Relaxed structures from a DFT study of the recoil ejection of F from the surface of initially bare Si(100), with buckled dimers (p(2×2)), then modified (added F: 13.5 per nm²)

They can include metastable forms, forms that only their symmetry keeps from distorting, and reference structures, such as a clean host or a free molecule. Many lattices were held, and may come from another functional. Learned potentials proposed many of the starting structures, and made any amorphous part.

A slab (16 F, 16 H and 56 Si atoms), relaxed in r2SCAN with the first 32 atoms held:
88
Lattice="10.8715 0 0 0 10.8715 0 0 0 24.9" pbc="T T F"
H 0.814 0.797 2.007
H 6.227 0.815 2
H 1.92 1.904 2.007
H 7.338 1.927 2
H 3.515 3.532 2.007
H 8.969 3.509 2
H 4.622 4.638 2.007
H 10.08 4.62 2
H 6.25 6.233 2.007
H 0.791 6.251 2
H 7.356 7.339 2.007
H 1.903 7.362 2
H 3.533 8.945 2
H 8.951 8.968 2.007
H 4.644 10.056 2
H 10.057 10.074 2.007
Si 0 0 2.928
Si 5.436 0 2.928
Si 2.718 2.718 2.928
Si 8.154 2.718 2.928
Si 0 5.436 2.928
Si 5.436 5.436 2.928
Si 2.718 8.154 2.928
Si 8.154 8.154 2.928
Si 4.077 1.359 4.287
Si 9.513 1.359 4.287
Si 1.359 4.077 4.287
Si 6.795 4.077 4.287
Si 4.077 6.795 4.287
Si 9.513 6.795 4.287
Si 1.359 9.513 4.287
Si 6.795 9.513 4.287
Si 8.15 0.001 5.634
Si 5.446 2.706 5.59
Si 2.716 5.444 5.637
Si 0.01 8.148 5.564
Si 2.729 -0.001 5.701
Si 10.861 2.729 5.652
Si 8.153 5.433 5.7
Si 5.418 8.155 5.669
Si 4.117 4.062 6.924
Si 1.323 6.832 6.943
Si 9.553 9.482 6.899
Si 1.343 1.396 7.029
Si 6.768 1.37 6.971
Si 9.538 4.062 7.081
Si 6.765 6.811 7.056
Si 4.081 9.477 7.109
Si 2.773 2.764 8.323
Si 8.226 8.175 8.308
Si 10.846 10.837 8.3
Si 8.126 2.667 8.385
Si 5.401 5.38 8.378
Si 0.073 5.472 8.381
Si 2.618 8.11 8.421
Si 5.511 10.862 8.415
Si 9.096 0.876 9.561
Si 1.903 4.562 9.588
Si 3.59 6.295 9.605
Si 7.395 9.987 9.564
Si 4.069 1.333 9.663
Si 9.545 6.811 9.726
Si 6.764 4.003 9.755
Si 1.184 9.47 9.778
Si 2.373 0.285 10.872
F 1.312 1.511 10.895
Si 7.9 5.668 10.927
Si 5.247 2.768 11.051
F 6.766 6.809 11.111
Si 10.306 8.542 11.12
F 10.397 3.504 11.373
F 4.783 8.672 11.362
F 4.257 3.839 11.724
Si 0.944 4.182 11.661
Si 3.984 7.323 11.654
Si 8.223 9.68 11.719
Si 9.151 0.901 11.943
F 2.577 7.811 12.203
F 5.848 1.916 12.254
F 0.601 5.604 12.272
F 2.773 0 12.384
F 8.337 5.268 12.401
F 8.388 2.15 12.562
F 10.809 8.172 12.597
F 10.519 0.817 12.758
F 1.675 3.384 12.805
F 4.672 6.549 12.841
F 7.566 8.82 12.897
